Relaxed structures from a DFT study of the gas-phase protolysis In(CH3)3 + N2H4 → In(NH2NH)(CH3)2 + CH4

They can include metastable forms and fragments. Learned potentials proposed many of the starting structures.

A free molecule (2 C, 9 H, 1 In and 2 N atoms, singlet), relaxed in ωB97X-D3(BJ):
14
pbc="F F F"
In -0.174 0.077 0.455
C 0.285 1.349 2.116
H 0.57 0.751 2.995
H -0.589 1.958 2.397
H 1.117 2.026 1.871
C -1.652 -1.429 0.152
H -1.555 -2.235 0.895
H -2.666 -1.009 0.242
H -1.527 -1.85 -0.855
N 1.05 0.378 -1.133
H 1.806 1.049 -1.176
N 0.891 -0.386 -2.321
H 0.704 0.223 -3.112
H 1.741 -0.902 -2.526

The reactants' complex (3 C, 13 H, 1 In and 2 N atoms, singlet), relaxed in ωB97X-D3(BJ):
19
pbc="F F F"
In 0.019 -0.593 0.458
C -2.042 -1.244 0.473
H -2.642 -0.681 1.207
H -2.5 -1.113 -0.521
H -2.12 -2.312 0.734
C 0.944 0.12 2.286
H 1.207 -0.721 2.948
H 0.267 0.779 2.854
H 1.875 0.676 2.083
C 1.338 -1.268 -1.134
H 1.811 -2.22 -0.841
H 0.806 -1.456 -2.082
H 2.159 -0.557 -1.327
N -0.329 1.603 -0.483
H 0.383 2.211 -0.085
H -1.239 1.94 -0.189
N -0.302 1.563 -1.907
H 0.023 2.444 -2.292
H 0.341 0.829 -2.181
